Relaxed structures: amorphous As21Ge10Ga9Te60

A learned potential made each cell by melting and quenching, and set its density. DFT then relaxed only the atoms.

A cell of the glass (As17Ga7Ge8Te48), relaxed in r2SCAN-D3:
80
Lattice="13.8856 0 0 0 13.8856 0 0 0 13.8856" pbc="T T T"
As 1.533 9.677 0.003
Te 3.6 1.535 0.193
Te 12.94 7.107 0.452
Ge 2.284 13.16 0.52
Ga 7.494 5.363 0.564
Te 9.18 12.812 0.558
As 1.355 2.871 0.68
Ga 12.914 9.817 0.735
Te 11.277 2.57 0.829
Te 2.422 5.23 1.245
Te 7.336 0.991 1.511
Te 4.687 10.698 1.722
As 10.888 6.275 2.095
Te 8.311 9.379 2.196
Te 2.678 8.864 2.281
Ge 9.209 2.54 2.456
As 0.453 6.44 2.578
As 2.174 12.532 2.912
Te 8.292 4.952 3.025
Ga 10.567 8.556 3.143
As 1.223 2.755 3.158
Te 0.139 0.332 3.294
Te 12.71 10.063 3.272
As 12.446 5.035 3.511
As 3.609 2.572 3.698
Te 10.75 12.994 3.965
Ge 3.615 0.146 4.239
Te 6.137 13.301 4.384
Te 9.993 1.696 4.782
Te 5.224 9.001 4.773
Te 2.816 5.922 5.613
Te 10.131 7.941 5.634
As 12.079 6.243 5.834
Ge 6.052 11.164 5.905
Ga 0.195 0.365 5.96
As 3.327 3.397 6.093
Te 6.046 3.313 6.418
Te 8.669 11 6.362
Te 0.008 2.926 6.544
Te 1.106 9.4 6.511
Te 11.939 12.821 6.543
Te 2.617 13.406 6.558
Te 6.947 5.89 6.733
Ga 4.733 7.34 6.785
Te 10.469 4.734 7.258
Ge 13.452 7.625 7.585
As 11.73 2.523 7.91
Te 8.307 0.201 8.027
As 0.551 11.313 8.246
As 7.807 9.381 8.29
As 5.746 10.71 8.355
Te 1.12 5.936 8.84
Te 4.244 8.665 9.012
Te 11.561 8.714 9.027
Ge 5.779 2.825 9.064
Te 4.355 0.587 9.507
Te 8.358 2.551 9.544
Ge 7.239 12.404 9.733
Te 4.427 4.929 9.917
Te 12.066 12.752 9.908
As 13.227 10.362 10.207
As 8.752 10.542 10.294
Te 2.335 11.887 10.277
Te 1.087 2.138 10.44
Te 12.386 3.06 10.48
Te 8.4 6.26 10.535
Ga 0.439 13.571 11.054
Te 0.048 5.992 11.361
Te 5.931 13.613 11.619
Ge 6.196 5.432 11.729
Te 1.928 8.107 11.809
Te 7.071 9.695 12.087
Te 10.307 0.822 12.801
Te 6.845 3.272 13.037
Te 9.627 6.371 13.031
Te 11.057 10.572 12.987
As 3.408 11.24 13.28
Ga 9.046 8.98 13.634
Te 13.731 13.349 13.606
Te 5.494 6.929 13.756

A cell of the glass (As17Ga7Ge8Te48), relaxed in r2SCAN-D3:
80
Lattice="13.8856 0 0 0 13.8856 0 0 0 13.8856" pbc="T T T"
Te 8.895 7.128 0.065
As 6.484 1.719 0.239
As 3.75 4.847 0.347
Te 3.041 1.404 0.503
As 8.874 1.032 0.639
Ga 12.749 0.568 0.774
Ga 7.713 4.887 0.793
Te 9.669 10.744 1.005
Te 0.971 9.938 1.309
As 13.753 4.813 1.353
Ga 3.565 12.863 1.473
Te 9.565 3.278 1.768
Ge 5.993 7.829 1.808
Ga 2.632 8.022 1.978
As 0.942 1.18 2.071
As 11.601 7.986 2.281
Te 2.216 5.375 2.507
Te 5.983 12.645 2.508
Te 6.091 5.36 2.775
As 8.063 9.644 2.78
Te 1.351 12.695 2.968
Te 11.668 0.152 3.137
Ga 10.967 11.555 3.155
Te 12.523 5.84 3.492
Te 9.362 7.469 3.551
Te 4.402 8.922 3.601
Te 12.813 9.739 3.788
Te 3.814 2.07 4.223
Ge 5.972 0.673 4.268
Te 8.699 1.438 4.356
Te 0.426 2.937 4.42
Te 8.909 11.196 4.82
Te 9.778 3.853 5.19
Te 3.164 11.607 5.888
Te 13.35 1.062 6.16
Te 6.907 6.704 6.197
As 6.177 4.172 6.416
Te 5.811 10.898 6.402
Ge 6.285 13.537 6.487
As 3.089 2.209 6.755
As 3.772 4.561 6.895
Te 8.841 13.88 6.896
Te 10.841 7.297 7.055
Te 1.341 7.538 7.135
Te 13.417 11.105 7.285
Ge 1.978 10.008 7.551
Te 9.712 3.397 7.924
Ga 12.919 8.502 7.99
Te 4.794 0.796 8.256
Ge 13.788 2.045 8.587
Ga 11.427 5.28 8.613
Te 0.099 4.63 8.732
Ge 7.031 6.399 8.792
As 6.604 3.974 8.9
Te 8.825 10.774 8.906
Te 11.582 0.702 9.309
As 4.145 4.541 9.347
Te 6.033 10.546 9.404
Te 4.616 7.136 9.58
Ge 13.863 11.199 9.93
As 8.881 7.514 10.075
Te 2.55 10.513 10.061
Te 7.476 0.429 10.197
Te 1.569 1 10.342
Te 12.476 9.119 10.557
Ge 13.353 13.433 10.884
Te 10.37 5.588 11.035
As 9.706 13.328 11.202
As 9.296 10.814 11.536
As 7.211 7.495 11.958
Te 6.82 10.14 12.312
Te 5.785 13.825 12.337
As 9.784 1.7 12.368
Te 1.749 4.565 12.439
Te 6.579 3.85 12.56
Te 12.202 2.478 13
Te 13.871 6.507 13.242
Te 12.746 12.319 13.168
Te 3.198 10.914 13.623
Te 4.087 7.473 13.672

A cell of the glass (As17Ga7Ge8Te48), relaxed in r2SCAN-D3:
80
Lattice="13.8856 0 0 0 13.8856 0 0 0 13.8856" pbc="T T T"
Te 3.275 12.636 0.018
Te 0.618 10.151 0.372
Ga 0.936 7.433 0.473
Ge 4.801 5.681 0.554
As 13.763 0.512 0.773
Te 10.154 5.355 0.764
Ge 11.979 10.967 0.889
Te 3.453 7.827 1.089
Te 9.944 0.542 1.235
Ga 13.813 3.807 1.219
As 4.927 11.16 1.432
Te 2.42 3.006 1.499
Te 8.768 10.162 1.743
Te 13.344 6.217 2.148
As 12.08 13.15 2.064
As 1.787 13.448 2.051
Te 6.484 13.255 2.151
Ga 10.312 3.221 2.283
Te 6.209 5.113 2.666
As 0.726 11.308 2.832
Te 11.17 9.393 2.996
Te 12.641 2.79 3.342
Ga 7.895 11.644 3.719
Te 5.016 0.967 3.876
Te 8.432 2.943 4.06
Te 2.964 10.74 4.126
Te 2.768 7.011 4.438
As 7.974 8.034 4.791
Ga 4.892 5.596 4.876
Te 6.2 10.019 4.927
Te 13.267 13.769 4.896
Te 9.541 12.915 5.243
Ge 3.726 13.059 5.249
Ga 10.892 10.726 5.449
Te 1.793 0.965 5.776
Te 10.133 2.569 6.182
As 13.085 5.261 6.239
Te 4.23 3.529 6.471
Te 6.842 6.41 6.474
Te 13.359 11.381 6.457
Te 10.5 5.314 6.625
Te 9.766 8.763 6.742
As 2.313 7.347 6.983
Te 13.594 7.662 7.053
As 6.859 11.325 7.31
As 4.728 12.677 7.503
Ge 2.519 4.977 7.794
As 3.381 10.668 8.002
Te 0.2 3.782 8.299
Te 1.829 0.426 8.792
Ga 13.494 12.741 8.813
Te 5.638 9.643 8.912
Te 11.587 0.604 9.213
Te 11.206 8.768 9.678
Te 8.104 12.656 9.838
Te 8.18 1.841 9.881
Ge 7.195 6.558 9.859
Te 5.51 2.382 10.109
Te 3.689 5.547 10.084
As 1.967 7.527 10.239
Te 0.136 10.59 10.231
As 2.672 11.356 10.268
Te 9.229 4.802 10.452
Te 8.594 8.815 10.52
Ge 0.954 3.893 11.243
Te 3.457 9.183 11.576
Te 5.994 12.938 11.582
Te 1.799 0.942 11.681
Ge 11.971 0.791 11.807
Te 0.106 6.705 11.961
Te 10.799 11.313 12.443
As 13.794 13.163 12.498
Te 12.507 3.334 12.572
As 9.779 13.766 12.576
As 4.935 2.107 12.739
Te 6.597 6.773 12.81
Ge 8.311 4.775 12.922
As 3.386 4.067 13.222
Te 6.487 10.696 13.2
Te 7.253 2.564 13.793

A cell of the glass (As17Ga7Ge8Te48), relaxed in r2SCAN-D3:
80
Lattice="13.8856 0 0 0 13.8856 0 0 0 13.8856" pbc="T T T"
Te 8.152 1.207 0.038
Te 0.181 1.784 0.55
As 4.937 6.824 1.028
As 7.678 9.447 0.984
As 1.185 7.806 1.314
Ge 11.359 8.069 1.51
Ga 11.445 3.752 1.811
Te 6.667 11.736 1.791
Ge 1.864 13.791 1.882
Te 9.802 5.85 1.988
Te 4.627 0.763 2.405
Te 9.842 9.979 2.373
Te 3.817 3.539 2.528
Te 1.353 11.322 2.688
Te 2.984 6.629 2.844
Te 6.616 7.855 2.795
Te 13.641 4.223 3.145
Te 10.108 1.823 3.167
Te 7.615 3.27 3.229
Te 13.231 7.989 3.284
Te 12.018 12.381 4.444
Ge 6.199 1.197 4.462
As 0.565 1.884 4.545
Te 10.323 6.047 4.738
Ge 2.743 3.136 4.924
Te 4.499 10.133 4.96
Ge 0.55 11.739 5.119
Te 7.679 13 5.05
Ge 7.892 5.045 5.344
Ga 10.979 2.35 5.676
As 13.148 3.557 5.833
Te 4.89 5.934 5.989
Te 2.11 5.347 6.188
Te 4.785 2.217 6.405
Te 1.245 9.55 6.394
Te 1.558 13.786 6.44
As 4.663 12.261 6.546
Te 7.589 8.446 6.671
Te 11.077 13.724 6.706
Te 8.671 2.972 6.908
As 4.976 8.422 6.896
Te 12.46 6.858 7.421
As 6.889 12.63 7.529
Ga 13.368 0.174 8.051
As 13.124 9.438 8.061
Te 10.175 10.38 8.243
As 7.576 10.399 8.43
Te 3.217 11.811 8.687
Te 13.049 2.657 8.771
Te 8.977 4.287 9.557
As 6.42 4.959 9.595
Te 2.631 7.283 9.647
Te 13.562 12.159 9.793
Te 9.869 0.495 10
Te 12.677 6.239 10.105
Ge 0.385 8.476 10.101
Te 1.604 3.595 10.16
Ga 10.923 11.994 10.185
As 1.983 1.094 10.672
Te 5.496 1.253 10.708
Te 4.796 11.05 10.795
Te 6.719 7.199 10.918
Ga 4.414 8.448 11.169
As 10.639 7.366 11.415
As 6.161 3.637 11.671
Te 8.006 11.344 11.841
Te 3.681 4.316 12.288
Ge 0.323 0.085 12.384
Te 9.47 5.251 12.422
Te 0.022 9.678 12.387
As 10.629 10.937 12.402
Ga 10.31 0.957 12.506
As 3.558 1.496 12.519
Te 11.811 3.192 13.079
Ga 12.34 7.709 13.155
As 6.666 12.994 13.326
Te 2.399 12.613 13.369
Te 11.784 12.926 13.625
Te 0.223 5.848 13.749
Te 4.091 8.975 13.723

A cell of the glass (As16Ga8Ge8Te48), relaxed in r2SCAN-D3:
80
Lattice="13.882 0 0 0 13.882 0 0 0 13.882" pbc="T T T"
Te 10.78 1.326 0.057
Te 6.453 2.018 0.226
Te 8.37 7.79 0.216
As 5.815 8.353 0.245
Ge 13.266 10.801 0.383
Ge 4.129 1.002 0.583
Te 4.475 12.282 0.854
Te 3.338 5.473 1.093
As 10.915 11.493 1.131
As 11.772 5.617 1.296
Te 13.602 3.826 1.961
Ge 11.55 13.705 2.031
Ga 8.413 6.502 2.518
Te 0.201 13.518 2.546
Te 9.874 4.341 2.591
Te 13.838 9.266 2.65
Te 8.455 11.075 2.639
As 8.38 13.744 2.648
Te 3.501 2.212 2.806
Te 5.224 8.432 2.809
Ga 11.971 7.358 3.104
Te 3.197 11.635 3.294
As 6.198 6.077 3.576
Te 9.711 8.418 3.832
As 10.366 0.287 4.116
Ge 13.446 11.472 4.057
Te 4.258 0.02 4.52
Ge 6.951 0.425 4.526
Te 7.017 2.978 4.711
Ga 0.162 4.568 4.67
Te 10.958 11.702 4.892
Te 2.655 5.24 4.995
Te 6.899 10.659 5.136
Te 12.543 6.499 5.472
Te 1.755 8.225 5.806
Te 7.268 6.63 5.9
Te 13.144 2.584 6.041
Te 1.318 11.193 5.999
Te 1.622 1.21 6.203
As 4.335 8.713 6.278
Te 7.623 12.869 6.609
Ga 3.18 3.341 6.762
Te 5.749 2.843 7.243
As 4.957 6.495 7.235
Te 12.507 13.329 7.776
Te 9.454 2.041 7.906
As 4.207 10.295 8.148
Te 9.782 8.942 8.376
Te 12.581 9.126 8.589
Te 2.044 4.285 8.913
Te 2.744 13.868 8.935
As 8.963 4.252 9.241
Te 2.019 9.245 9.27
Te 6.363 9.467 9.346
Ga 11.144 0.906 9.467
As 5.986 6.878 9.5
Ga 12.37 11.485 9.53
As 11.129 5.457 9.554
Ge 2.931 2.248 10.257
Te 5.35 3.132 10.37
Te 13.004 2.39 10.516
Te 7.521 12.988 10.52
Te 9.551 7.298 10.587
As 10.318 12.741 10.641
Te 3.971 7.066 11.234
Te 3.989 12.577 11.177
Ge 2.018 10.81 11.383
Ga 7.038 1.586 11.607
Te 13.802 12.371 11.579
Te 8.935 3.402 11.729
As 11.857 4.41 11.72
Te 0.484 5.65 11.794
Te 2.005 1.67 12.8
Te 12.099 8.769 12.913
Te 7.633 11.901 13.112
Ge 10.106 12.817 13.108
As 5.312 6.029 13.299
Te 2.285 9.331 13.564
As 0.267 7.514 13.745
Ga 1.485 4.139 13.782

A cell of the glass (As17Ga7Ge8Te48), relaxed in r2SCAN-D3:
80
Lattice="13.8856 0 0 0 13.8856 0 0 0 13.8856" pbc="T T T"
Ge 7.405 13.467 0.067
Te 12.522 11.542 0.267
As 2.065 12.842 0.832
Ga 7.203 3.241 1.107
As 6.958 7.833 1.121
Te 8.948 5.323 1.18
Te 8.772 9.845 1.399
Te 9.917 0.284 1.465
Te 4.932 4.358 1.651
Te 4.647 8.789 1.887
Te 1.14 9.119 1.866
Te 11.121 7.794 1.996
Ge 12.616 9.922 2.326
Te 12.852 5.517 2.406
As 0.116 0.531 2.608
As 10.771 3.911 2.775
As 2.954 11.794 2.891
Te 6.642 11.977 2.928
Te 8.121 1.719 3.024
Te 2.149 2.067 3.013
As 7.815 6.691 3.185
Te 4.616 13.745 3.533
As 6.143 4.911 3.9
Te 2.198 5.69 3.875
As 0.811 12.533 4.124
Te 12.264 1.672 4.214
As 5.53 8.319 4.276
Te 12.29 11.249 4.607
Te 1.163 8.002 4.9
Te 9.971 4.732 5.189
As 4.44 6.261 5.152
Te 9.315 9.954 5.4
Ga 7.186 11.559 5.395
Ga 2.062 1.853 5.62
As 9.724 0.505 5.982
Te 4.836 10.207 6.029
Te 13.642 3.134 6.176
Te 1.642 13.314 6.441
Te 4.155 2.738 6.827
Te 7.435 6.959 6.933
Ge 9.595 2.804 6.98
Te 7.443 13.614 6.987
Ge 0.73 7.432 7.387
Te 11.743 13.437 7.426
Te 12.047 6.872 7.714
Te 1.278 9.969 7.787
Ga 5.597 8.513 7.944
As 2.333 5.666 7.962
Ge 11.997 9.624 8.117
Te 9.387 10.414 8.155
As 13.095 1.588 8.331
Te 7.414 3.107 8.393
Te 11.149 3.124 9.073
Ge 7.613 5.601 9.139
Te 3.374 1.602 9.193
Ge 3.858 7.185 9.216
Te 5.095 13.244 9.364
Te 6.809 10.087 9.643
Te 0.919 4.357 9.75
Ga 0.717 10.093 10.316
Ge 12.034 6.554 10.463
Te 5.429 5.615 10.613
Te 9.339 6.324 10.948
Te 12.137 9.416 10.86
As 2.571 8.51 10.991
Te 1.071 12.574 10.969
Ga 3.659 12.338 11.307
Te 10.585 13.577 11.375
As 2.586 4.839 11.718
As 8.215 12.513 11.695
Te 4.615 9.874 11.881
Te 8.471 10.024 12.448
Te 7.354 2.106 12.649
Te 13.541 1.849 12.807
Te 11.435 3.702 12.873
Te 1.601 6.964 12.859
Ga 9.923 1.606 12.974
Te 4.25 13.628 13.494
As 1.113 10.813 13.619
Te 1.716 3.324 13.73
